Relaxed surfaces of CuRuO4 (Cmmm)

Miller indices refer to the conventional cell with roughly a = 6.2 Å, b = 6.6 Å, c = 3.0 Å. A slab's termination, or an adsorbate's site, needn't be the most stable one. Unless it was free, the lattice is the bulk crystal's, which may come from another functional.

A (021) slab (10 Cu, 40 O and 10 Ru atoms), relaxed in r2SCAN:
60
Lattice="5.4051 0 0 -1.7856 10.1379 0 0 0 25.4388" pbc="T T F"
O -0.081 8.397 6.544
O 2.442 9.585 7.02
O 2.02 6.538 7.225
Ru 1.4 8.191 7.346
O 2.213 1.644 7.65
Cu 5.278 0.142 8.388
Cu 1.696 5.203 8.488
O -0.176 5.62 8.469
O 3.492 8.269 8.934
O 0.789 8.082 9.143
Ru 2.667 2.023 9.239
O 4.075 3.093 9.298
O 1.439 3.531 9.326
Ru -0.87 6.945 9.401
O 3.736 0.48 9.455
O 1.018 0.781 9.668
O 3.002 5.772 9.701
Cu -0.001 3.773 10.55
Cu 1.856 8.984 10.53
O 2.445 1.903 11.236
O -0.866 6.841 11.248
Ru 0.93 0.691 11.566
Ru 2.777 5.719 11.625
O 1.844 7.285 11.623
O 3.89 4.282 11.708
O 0.273 9.432 11.731
O -0.107 2.146 11.772
O 1.184 4.664 11.808
O 3.036 9.675 11.816
Cu 3.595 2.558 12.711
Cu 0.205 7.692 12.718
O 0.764 0.575 13.613
O 2.617 5.586 13.621
O 3.528 0.818 13.698
O -0.09 5.968 13.72
O 3.907 8.104 13.657
O 1.956 2.965 13.805
Ru 1.023 4.531 13.804
Ru 2.871 9.559 13.863
O 4.666 3.409 14.181
O 1.356 8.347 14.193
Cu 1.944 1.266 14.898
Cu 3.802 6.477 14.879
O 0.798 4.478 15.728
O 2.783 9.469 15.761
Ru 4.67 3.305 16.028
O 0.064 9.77 15.974
O 2.361 6.719 16.103
O -0.275 7.157 16.13
Ru 1.134 8.228 16.19
O 3.011 2.169 16.286
O 0.308 1.981 16.495
Cu 2.104 5.048 16.941
O 3.976 4.63 16.96
Cu -1.478 10.108 17.041
O 1.587 8.606 17.779
Ru 2.4 2.059 18.083
O 1.78 3.712 18.204
O 1.358 0.665 18.409
O 3.881 1.853 18.884

A (021) slab (10 Cu, 40 O and 10 Ru atoms), relaxed in r2SCAN with the first 24 atoms held:
60
Lattice="5.4051 0 0 -1.7856 10.1379 0 0 0 24.579" pbc="T T F"
Cu 3.703 2.578 10.758
Cu 0.107 7.647 10.758
O 0.802 0.569 11.618
O 2.612 5.638 11.618
O 3.559 0.893 11.844
O -0.037 5.962 11.844
O 2.091 3.017 11.875
Ru 1.027 4.49 11.86
O 3.901 8.086 11.875
Ru 2.837 9.558 11.86
O -0.557 3.341 12.102
O 1.252 8.41 12.102
Cu 1.947 1.332 12.961
Cu 3.756 6.401 12.961
O 0.855 4.392 13.821
O 2.665 9.461 13.821
O 3.612 4.717 14.048
O 0.017 9.786 14.048
O 0.335 1.771 14.079
Ru 4.676 3.244 14.063
O 2.145 6.84 14.079
Ru 1.081 8.313 14.063
O 3.092 2.096 14.305
O -0.504 7.165 14.305
O 2.965 1.01 6.367
O -0.63 6.079 6.367
O 1.273 3.312 7.249
O 3.083 8.381 7.249
O 4.059 3.337 7.327
O 0.464 8.405 7.327
Ru 2.664 2.282 7.416
Ru -0.931 7.351 7.416
O 0.721 0.595 7.796
O 2.531 5.664 7.796
Cu -0.05 3.823 8.585
Cu 1.76 8.892 8.585
O 2.635 1.792 9.19
O -0.96 6.861 9.19
Ru 0.868 0.614 9.528
Ru 2.677 5.683 9.528
O -0.008 2.177 9.797
O 3.891 4.317 9.776
O 1.802 7.246 9.797
O 0.296 9.386 9.775
O 1.167 4.581 9.853
O 2.976 9.65 9.853
Cu 0.226 0.156 15.122
Cu 2.036 5.225 15.122
O 4.495 3.175 16.015
O 0.9 8.244 16.015
Ru 2.706 2.151 16.184
Ru -0.889 7.22 16.184
O 1.22 1.119 16.353
O 3.03 6.187 16.353
O 1.885 3.721 16.481
O 3.695 8.79 16.481
Cu 0.118 4.439 16.844
Cu 1.928 9.507 16.844
O 3.613 1.123 17.321
O 0.018 6.192 17.321
